Relaxed structures from a DFT study of Zn on Mo's site at the 1/2⟨111⟩ edge dislocation in Mo (Im-3m)

They can include metastable forms and reference structures, such as a clean host or a free molecule. Learned potentials proposed many of the starting structures, and made any amorphous part.

The defect in the dipole's cell (Mo608Zn), relaxed in PBEsol with the first 428 atoms held:
609
Lattice="39.4671 0 0 0.48 30.9928 -2.5555 0 0 7.6665" pbc="T T T"
Mo 0.737 15.525 -1.279
Mo 19.166 15.548 -1.276
Mo 3.352 15.666 -1.283
Mo 16.553 15.688 -1.271
Mo 5.978 15.79 -1.285
Mo 13.926 15.808 -1.269
Mo 8.623 15.868 -1.281
Mo 11.278 15.875 -1.274
Mo 3.249 20.169 -1.292
Mo 16.651 20.191 -1.264
Mo 5.921 20.255 -1.288
Mo 8.605 20.305 -1.281
Mo 11.294 20.31 -1.274
Mo 13.979 20.27 -1.267
Mo 19.516 24.539 -1.283
Mo 39.84 24.508 -1.276
Mo 3.116 24.606 -1.279
Mo 16.776 24.633 -1.279
Mo 5.853 24.684 -1.278
Mo 8.585 24.732 -1.278
Mo 11.314 24.739 -1.277
Mo 14.043 24.704 -1.277
Mo 22.545 28.731 -1.287
Mo 36.798 28.696 -1.271
Mo 39.632 28.833 -1.274
Mo 19.711 28.874 -1.284
Mo 2.982 28.958 -1.275
Mo 16.897 29.002 -1.282
Mo 5.782 29.067 -1.276
Mo 8.563 29.141 -1.276
Mo 14.105 29.103 -1.283
Mo 11.332 29.156 -1.281
Mo 7.921 9.15 -0.061
Mo 0.536 0.027 -0.001
Mo 17.433 0.123 -0.001
Mo 3.369 0.162 -0.002
Mo 6.193 0.287 -0.003
Mo 14.602 0.259 -0.001
Mo 8.998 0.365 -0.001
Mo 11.792 0.355 -0.001
Mo 26 4.092 0.002
Mo 28.751 4.053 -0.001
Mo 31.499 4.063 -0.003
Mo 34.255 4.121 -0.004
Mo 23.237 4.174 0.003
Mo 37.024 4.211 -0.005
Mo 0.342 4.321 -0.009
Mo 20.457 4.281 0.006
Mo 3.151 4.448 -0.015
Mo 17.654 4.41 0.012
Mo 6.005 4.602 -0.018
Mo 14.806 4.567 0.015
Mo 11.882 4.737 0
Mo 8.942 4.756 -0.001
Mo 26.061 8.509 -0.007
Mo 28.769 8.474 -0.003
Mo 31.477 8.481 0.001
Mo 34.185 8.527 0.005
Mo 23.36 8.578 -0.009
Mo 36.887 8.604 0.007
Mo 20.668 8.673 -0.008
Mo 39.581 8.703 0.005
Mo 2.783 8.817 0
Mo 17.996 8.785 -0.003
Mo 15.368 8.926 0.015
Mo 5.402 8.957 -0.021
Mo 10.372 9.237 0.008
Mo 20.845 13.179 -0.012
Mo 39.395 13.207 0.009
Mo 2.541 13.349 0.006
Mo 18.233 13.32 -0.008
Mo 5.145 13.5 0.004
Mo 15.631 13.474 -0.004
Mo 7.76 13.626 0.002
Mo 13.021 13.609 -0.001
Mo 10.391 13.67 0
Mo 2.426 17.883 -0.013
Mo 18.353 17.864 0.012
Mo 5.066 17.995 -0.012
Mo 15.719 17.981 0.014
Mo 7.724 18.072 -0.007
Mo 10.396 18.096 0.002
Mo 13.065 18.064 0.01
Mo 2.286 22.367 -0.008
Mo 15.813 22.448 0.007
Mo 18.508 22.36 0.006
Mo 4.986 22.452 -0.007
Mo 7.693 22.509 -0.004
Mo 10.401 22.529 0.001
Mo 13.109 22.507 0.004
Mo 21.483 26.634 -0.013
Mo 38.8 26.642 0.008
Mo 2.124 26.756 0.004
Mo 18.688 26.756 -0.007
Mo 4.898 26.854 0.002
Mo 7.657 26.924 0.001
Mo 10.407 26.95 0
Mo 13.156 26.926 -0.003
Mo 15.914 26.857 -0.004
Mo 30.145 30.628 -0.002
Mo 27.348 30.669 -0.003
Mo 32.944 30.681 0
Mo 24.531 30.783 -0.001
Mo 35.763 30.797 -0.001
Mo 21.696 30.924 -0.001
Mo 38.594 30.931 -0.001
Mo 12.836 9.119 0.058
Mo 4.847 6.682 1.25
Mo 7.726 6.818 1.226
Mo 30.587 1.847 1.276
Mo 25.041 1.926 1.281
Mo 27.819 1.855 1.279
Mo 33.362 1.905 1.274
Mo 22.242 2.038 1.281
Mo 36.157 2.006 1.274
Mo 38.969 2.127 1.272
Mo 19.421 2.17 1.283
Mo 2.33 2.26 1.269
Mo 16.58 2.319 1.285
Mo 5.179 2.408 1.269
Mo 8.033 2.543 1.271
Mo 13.721 2.477 1.281
Mo 10.875 2.571 1.279
Mo 25.12 6.316 1.276
Mo 27.85 6.268 1.276
Mo 30.578 6.262 1.276
Mo 33.309 6.298 1.277
Mo 22.385 6.396 1.278
Mo 36.044 6.367 1.277
Mo 19.643 6.496 1.283
Mo 38.785 6.46 1.275
Mo 2.066 6.567 1.267
Mo 16.886 6.612 1.296
Mo 14.068 6.742 1.31
Mo 11.056 6.852 1.3
Mo 22.534 10.842 1.262
Mo 38.594 10.906 1.29
Mo 1.764 11.03 1.288
Mo 19.887 10.957 1.265
Mo 17.268 11.093 1.27
Mo 4.369 11.178 1.281
Mo 14.681 11.264 1.281
Mo 6.945 11.353 1.271
Mo 12.107 11.42 1.286
Mo 9.524 11.462 1.274
Mo 1.608 15.573 1.275
Mo 17.425 15.642 1.284
Mo 4.225 15.71 1.271
Mo 6.857 15.822 1.271
Mo 14.804 15.772 1.287
Mo 9.509 15.879 1.276
Mo 12.163 15.86 1.284
Mo 1.477 20.097 1.264
Mo 4.138 20.201 1.263
Mo 14.872 20.248 1.29
Mo 17.538 20.157 1.291
Mo 6.814 20.276 1.27
Mo 9.502 20.311 1.276
Mo 12.19 20.302 1.284
Mo 1.288 24.542 1.279
Mo 4.029 24.635 1.277
Mo 17.689 24.604 1.276
Mo 6.765 24.704 1.276
Mo 9.495 24.739 1.278
Mo 12.223 24.732 1.278
Mo 14.953 24.684 1.278
Mo 23.495 28.68 1.269
Mo 37.745 28.743 1.284
Mo 20.653 28.828 1.27
Mo 1.106 28.876 1.282
Mo 3.917 28.997 1.28
Mo 17.833 28.961 1.272
Mo 6.712 29.097 1.28
Mo 12.255 29.145 1.275
Mo 15.033 29.074 1.272
Mo 9.486 29.154 1.278
Mo 37.95 4.246 2.55
Mo 1.275 4.361 2.545
Mo 4.096 4.495 2.539
Mo 6.971 4.659 2.537
Mo 26.964 8.493 2.55
Mo 21.564 8.639 2.547
Mo 24.26 8.552 2.547
Mo 6.254 9.014 2.521
Mo 8.748 9.203 2.507
Mo 19.102 13.271 2.546
Mo 3.303 17.923 2.542
Mo 5.95 18.025 2.544
Mo 3.185 22.398 2.547
Mo 5.887 22.475 2.549
Mo 19.617 26.718 2.547
Mo 1.48 0.072 2.554
Mo 18.378 0.075 2.554
Mo 4.312 0.206 2.554
Mo 15.544 0.216 2.554
Mo 7.13 0.321 2.553
Mo 12.727 0.331 2.556
Mo 9.93 0.373 2.554
Mo 24.16 4.143 2.558
Mo 26.917 4.074 2.557
Mo 29.666 4.051 2.554
Mo 32.417 4.078 2.552
Mo 35.176 4.148 2.552
Mo 21.386 4.243 2.561
Mo 18.592 4.365 2.566
Mo 15.761 4.51 2.57
Mo 12.871 4.684 2.567
Mo 9.923 4.78 2.555
Mo 29.671 8.472 2.554
Mo 32.38 8.492 2.558
Mo 35.087 8.55 2.561
Mo 37.787 8.635 2.562
Mo 1.008 8.739 2.56
Mo 18.882 8.746 2.551
Mo 3.665 8.86 2.552
Mo 16.235 8.876 2.562
Mo 13.665 9.045 2.599
Mo 11.18 9.222 2.593
Mo 0.801 13.253 2.564
Mo 3.409 13.399 2.561
Mo 16.498 13.422 2.551
Mo 6.015 13.547 2.559
Mo 13.892 13.569 2.553
Mo 8.635 13.652 2.557
Mo 11.269 13.661 2.556
Mo 16.6 17.945 2.569
Mo 13.952 18.041 2.567
Mo 8.614 18.086 2.55
Mo 11.287 18.092 2.56
Mo 16.712 22.421 2.562
Mo 8.596 22.52 2.553
Mo 11.304 22.526 2.557
Mo 14.012 22.491 2.56
Mo 39.732 26.682 2.562
Mo 3.05 26.791 2.558
Mo 16.837 26.826 2.55
Mo 5.819 26.882 2.557
Mo 8.574 26.938 2.556
Mo 11.323 26.948 2.554
Mo 14.074 26.907 2.552
Mo 28.282 30.645 2.554
Mo 31.076 30.636 2.555
Mo 25.472 30.74 2.554
Mo 33.881 30.716 2.556
Mo 36.706 30.841 2.555
Mo 22.642 30.876 2.555
Mo 39.539 30.976 2.555
Mo 28.742 1.844 3.833
Mo 25.969 1.896 3.836
Mo 31.511 1.86 3.83
Mo 34.292 1.935 3.829
Mo 23.177 1.997 3.836
Mo 37.092 2.045 3.829
Mo 20.364 2.124 3.837
Mo 0.443 2.17 3.827
Mo 3.277 2.308 3.824
Mo 17.53 2.267 3.84
Mo 14.674 2.425 3.839
Mo 6.132 2.458 3.825
Mo 8.98 2.568 3.826
Mo 11.822 2.555 3.837
Mo 26.031 6.296 3.831
Mo 28.759 6.262 3.831
Mo 31.488 6.269 3.831
Mo 34.22 6.318 3.832
Mo 23.297 6.366 3.832
Mo 36.957 6.397 3.832
Mo 0.233 6.494 3.828
Mo 20.558 6.461 3.835
Mo 2.987 6.605 3.816
Mo 17.809 6.572 3.845
Mo 5.788 6.724 3.801
Mo 8.73 6.847 3.791
Mo 36.823 10.834 3.845
Mo 20.767 10.916 3.819
Mo 39.476 10.945 3.845
Mo 18.138 11.045 3.824
Mo 2.636 11.076 3.842
Mo 5.231 11.236 3.833
Mo 15.54 11.203 3.832
Mo 7.805 11.399 3.826
Mo 12.967 11.376 3.841
Mo 10.387 11.468 3.835
Mo 2.48 15.62 3.828
Mo 18.296 15.595 3.837
Mo 15.679 15.732 3.841
Mo 5.101 15.752 3.825
Mo 7.739 15.848 3.828
Mo 13.045 15.837 3.841
Mo 10.394 15.881 3.835
Mo 2.362 20.134 3.819
Mo 18.423 20.121 3.846
Mo 5.028 20.23 3.821
Mo 15.762 20.221 3.846
Mo 7.709 20.293 3.827
Mo 10.398 20.313 3.834
Mo 13.085 20.288 3.841
Mo 2.202 24.575 3.833
Mo 18.602 24.572 3.83
Mo 4.942 24.661 3.832
Mo 7.675 24.72 3.832
Mo 10.405 24.741 3.833
Mo 13.133 24.72 3.833
Mo 15.864 24.66 3.832
Mo 35.848 28.646 3.84
Mo 21.598 28.781 3.825
Mo 38.689 28.789 3.839
Mo 2.045 28.918 3.836
Mo 18.771 28.919 3.827
Mo 4.851 29.034 3.835
Mo 15.964 29.04 3.828
Mo 7.638 29.122 3.835
Mo 13.179 29.128 3.829
Mo 10.409 29.159 3.832
Mo 15.018 6.695 3.86
Mo 12.106 6.833 3.881
Mo 19.324 0.027 5.11
Mo 2.425 0.117 5.11
Mo 5.254 0.248 5.109
Mo 16.488 0.17 5.109
Mo 8.065 0.348 5.109
Mo 13.663 0.298 5.111
Mo 10.86 0.369 5.109
Mo 25.081 4.116 5.113
Mo 27.834 4.061 5.111
Mo 30.582 4.054 5.108
Mo 33.335 4.097 5.107
Mo 22.313 4.207 5.115
Mo 36.099 4.179 5.106
Mo 19.526 4.322 5.119
Mo 38.878 4.283 5.103
Mo 2.211 4.403 5.099
Mo 5.047 4.546 5.093
Mo 16.71 4.458 5.126
Mo 13.843 4.626 5.127
Mo 7.948 4.712 5.099
Mo 10.895 4.772 5.108
Mo 25.16 8.528 5.103
Mo 27.866 8.482 5.106
Mo 30.574 8.474 5.11
Mo 33.283 8.508 5.114
Mo 22.462 8.607 5.102
Mo 35.988 8.576 5.117
Mo 19.774 8.708 5.104
Mo 38.685 8.668 5.117
Mo 1.898 8.776 5.114
Mo 17.114 8.829 5.112
Mo 4.54 8.907 5.101
Mo 14.512 8.981 5.139
Mo 7.095 9.082 5.061
Mo 9.574 9.234 5.087
Mo 19.972 13.224 5.099
Mo 38.521 13.163 5.121
Mo 1.672 13.3 5.119
Mo 4.277 13.45 5.115
Mo 17.365 13.37 5.104
Mo 14.762 13.523 5.107
Mo 6.886 13.59 5.114
Mo 12.146 13.64 5.111
Mo 9.513 13.667 5.112
Mo 1.55 17.84 5.099
Mo 17.478 17.906 5.124
Mo 4.184 17.96 5.098
Mo 14.837 18.013 5.123
Mo 6.836 18.051 5.101
Mo 9.504 18.094 5.109
Mo 12.177 18.081 5.118
Mo 1.388 22.334 5.103
Mo 4.085 22.426 5.103
Mo 17.611 22.392 5.118
Mo 6.79 22.494 5.105
Mo 9.499 22.527 5.11
Mo 12.207 22.519 5.113
Mo 14.913 22.471 5.117
Mo 1.196 26.72 5.116
Mo 20.548 26.677 5.101
Mo 3.974 26.824 5.113
Mo 17.761 26.792 5.105
Mo 6.739 26.905 5.112
Mo 9.491 26.947 5.111
Mo 12.239 26.94 5.108
Mo 14.993 26.884 5.107
Mo 29.214 30.631 5.111
Mo 26.411 30.701 5.109
Mo 32.009 30.654 5.112
Mo 23.587 30.829 5.11
Mo 34.821 30.755 5.111
Mo 37.65 30.886 5.111
Mo 20.75 30.972 5.11
Mo 12.011 9.179 5.168
Mo 6.746 6.771 6.35
Mo 29.665 1.842 6.388
Mo 26.895 1.872 6.391
Mo 32.435 1.88 6.385
Mo 24.11 1.959 6.391
Mo 35.223 1.969 6.385
Mo 21.304 2.08 6.392
Mo 38.03 2.085 6.383
Mo 1.385 2.214 6.382
Mo 18.477 2.218 6.394
Mo 4.227 2.357 6.38
Mo 15.628 2.372 6.396
Mo 7.084 2.505 6.384
Mo 12.77 2.521 6.391
Mo 9.927 2.575 6.386
Mo 24.209 6.34 6.387
Mo 26.94 6.28 6.386
Mo 29.668 6.26 6.387
Mo 32.398 6.281 6.387
Mo 35.132 6.341 6.387
Mo 21.472 6.427 6.389
Mo 37.871 6.428 6.387
Mo 1.149 6.53 6.381
Mo 18.727 6.533 6.397
Mo 3.913 6.644 6.367
Mo 15.956 6.653 6.412
Mo 13.098 6.794 6.433
Mo 9.837 6.851 6.375
Mo 21.649 10.878 6.373
Mo 37.71 10.868 6.401
Mo 0.888 10.987 6.401
Mo 19.011 11 6.377
Mo 3.505 11.125 6.396
Mo 16.403 11.146 6.383
Mo 6.089 11.297 6.385
Mo 13.826 11.325 6.396
Mo 8.665 11.438 6.381
Mo 11.248 11.452 6.396
Zn 29.684 19.509 -1.281
Mo 27.071 19.624 -1.296
Mo 32.298 19.602 -1.265
Mo 24.532 19.796 -1.283
Mo 34.838 19.769 -1.275
Mo 37.439 19.929 -1.287
Mo 21.929 19.955 -1.271
Mo 0.591 20.057 -1.291
Mo 19.31 20.082 -1.267
Mo 27.967 24.156 -1.335
Mo 25.06 24.303 -1.309
Mo 22.266 24.426 -1.293
Mo 37.086 24.397 -1.263
Mo 28.254 28.441 -1.284
Mo 31.095 28.43 -1.272
Mo 33.943 28.544 -1.273
Mo 25.403 28.572 -1.285
Mo 31.357 24.142 -1.226
Mo 34.284 24.277 -1.247
Mo 28.786 12.913 -0.006
Mo 31.459 12.917 0.003
Mo 26.122 12.962 -0.013
Mo 34.122 12.978 0.008
Mo 23.473 13.055 -0.015
Mo 36.767 13.081 0.011
Mo 28.797 17.317 0.009
Mo 26.181 17.433 0
Mo 31.417 17.384 -0.019
Mo 34.054 17.453 0.001
Mo 23.578 17.58 -0.001
Mo 36.658 17.608 -0.007
Mo 20.97 17.727 0.007
Mo 39.271 17.749 -0.009
Mo 28.879 21.79 -0.037
Mo 31.305 21.755 0.038
Mo 26.41 21.951 -0.048
Mo 33.805 22.001 0.039
Mo 23.841 22.12 -0.014
Mo 36.402 22.141 0.002
Mo 21.191 22.254 0.002
Mo 39.065 22.264 -0.005
Mo 30.154 26.212 -0.004
Mo 27.206 26.311 -0.017
Mo 33.105 26.343 0.017
Mo 24.313 26.489 -0.016
Mo 35.979 26.508 0.015
Mo 27.991 19.579 1.226
Mo 26.006 24.254 1.241
Mo 27.883 10.7 1.271
Mo 30.569 10.689 1.276
Mo 33.257 10.727 1.285
Mo 25.199 10.751 1.264
Mo 35.934 10.802 1.289
Mo 27.91 15.14 1.271
Mo 30.567 15.125 1.281
Mo 25.272 15.231 1.266
Mo 33.205 15.192 1.282
Mo 35.845 15.293 1.285
Mo 22.648 15.357 1.27
Mo 38.461 15.431 1.279
Mo 20.037 15.499 1.277
Mo 30.559 19.537 1.3
Mo 25.398 19.735 1.275
Mo 33.121 19.65 1.296
Mo 35.695 19.827 1.272
Mo 22.808 19.905 1.278
Mo 20.184 20.042 1.29
Mo 38.306 19.973 1.268
Mo 29.003 24.147 1.26
Mo 32.344 24.17 1.324
Mo 35.228 24.322 1.306
Mo 23.188 24.387 1.256
Mo 38.006 24.435 1.286
Mo 20.43 24.503 1.27
Mo 29.199 28.427 1.274
Mo 26.356 28.52 1.272
Mo 32.041 28.458 1.282
Mo 34.896 28.594 1.284
Mo 27.006 12.933 2.546
Mo 24.354 13.021 2.541
Mo 21.719 13.135 2.542
Mo 37.528 17.655 2.548
Mo 0.675 17.796 2.545
Mo 29.695 21.769 2.546
Mo 27.236 21.881 2.494
Mo 24.705 22.073 2.535
Mo 0.49 22.299 2.549
Mo 25.272 26.43 2.539
Mo 22.421 26.589 2.541
Mo 29.677 12.91 2.553
Mo 32.349 12.928 2.559
Mo 35.005 13.01 2.565
Mo 37.646 13.12 2.566
Mo 29.681 17.328 2.553
Mo 27.053 17.391 2.553
Mo 32.311 17.377 2.554
Mo 24.444 17.526 2.556
Mo 34.923 17.505 2.551
Mo 21.841 17.679 2.56
Mo 19.228 17.819 2.565
Mo 32.143 21.855 2.616
Mo 34.664 22.047 2.576
Mo 22.078 22.213 2.554
Mo 37.286 22.186 2.555
Mo 19.406 22.326 2.561
Mo 31.135 26.244 2.551
Mo 28.196 26.261 2.557
Mo 34.068 26.399 2.571
Mo 36.925 26.555 2.569
Mo 26.094 10.732 3.82
Mo 28.779 10.69 3.829
Mo 31.467 10.698 3.834
Mo 34.153 10.746 3.842
Mo 23.421 10.809 3.818
Mo 28.791 15.128 3.825
Mo 31.448 15.134 3.835
Mo 26.155 15.205 3.825
Mo 34.09 15.217 3.841
Mo 23.52 15.31 3.823
Mo 36.718 15.338 3.838
Mo 20.907 15.452 3.83
Mo 39.333 15.478 3.833
Mo 28.809 19.547 3.805
Mo 26.25 19.673 3.811
Mo 33.973 19.709 3.833
Mo 23.674 19.854 3.836
Mo 36.561 19.879 3.83
Mo 21.062 19.998 3.84
Mo 39.184 20.016 3.819
Mo 30.277 24.146 3.842
Mo 26.987 24.192 3.789
Mo 24.118 24.348 3.805
Mo 21.347 24.465 3.823
Mo 38.925 24.472 3.839
Mo 30.15 28.424 3.835
Mo 27.306 28.476 3.828
Mo 32.99 28.496 3.837
Mo 24.448 28.625 3.824
Mo 31.378 19.565 3.879
Mo 33.332 24.229 3.871
Mo 36.161 24.359 3.854
Mo 27.895 12.922 5.102
Mo 30.568 12.911 5.111
Mo 25.235 12.988 5.098
Mo 33.234 12.954 5.118
Mo 35.888 13.043 5.121
Mo 22.595 13.095 5.097
Mo 30.565 17.312 5.098
Mo 27.946 17.396 5.126
Mo 33.184 17.416 5.106
Mo 25.312 17.473 5.106
Mo 22.711 17.631 5.115
Mo 35.79 17.557 5.109
Mo 38.399 17.702 5.102
Mo 20.098 17.773 5.118
Mo 28.072 21.78 5.061
Mo 30.502 21.78 5.135
Mo 25.566 22.027 5.073
Mo 35.526 22.093 5.124
Mo 22.962 22.167 5.107
Mo 38.173 22.227 5.107
Mo 20.298 22.291 5.114
Mo 29.182 26.22 5.114
Mo 32.129 26.288 5.126
Mo 26.233 26.37 5.093
Mo 23.365 26.54 5.095
Mo 35.029 26.458 5.126
Mo 37.864 26.599 5.122
Mo 32.969 21.921 5.161
Mo 26.987 10.713 6.38
Mo 29.674 10.689 6.386
Mo 32.363 10.71 6.392
Mo 24.311 10.781 6.373
Mo 35.043 10.775 6.4
Mo 29.678 15.118 6.386
Mo 27.027 15.165 6.376
Mo 32.332 15.155 6.397
Mo 24.395 15.27 6.377
Mo 34.968 15.254 6.396
Mo 21.777 15.404 6.383
Mo 37.591 15.385 6.392
